Relaxed structures from a DFT study of gaseous RhClBr2; name: dibromochlororhodium

They can include metastable forms and fragments. An ion may have rearranged or come apart. Learned potentials proposed many of the starting structures.

The neutral form of RhClBr2 (2 Br, 1 Cl and 1 Rh atoms, singlet), relaxed in ωB97X-D3(BJ):
4
pbc="F F F"
Rh -0.249 -0.627 -0.298
Cl -0.451 1.044 -1.648
Br -1.25 0.117 1.62
Br 1.95 -0.534 0.326

The cation of RhClBr2 (2 Br, 1 Cl and 1 Rh atoms, charge +1, quartet), relaxed in ωB97X-D3(BJ):
4
pbc="F F F"
Rh 0.155 0.024 -0.23
Cl -0.829 1.067 -1.809
Br -1.303 -0.068 1.449
Br 1.977 -1.024 0.591

The anion of RhClBr2 (2 Br, 1 Cl and 1 Rh atoms, charge -1, quartet), relaxed in ωB97X-D3(BJ):
4
pbc="F F F"
Rh -0.013 0.011 -0.034
Cl -0.745 0.708 -2.139
Br -1.326 0.551 1.984
Br 2.083 -1.271 0.189
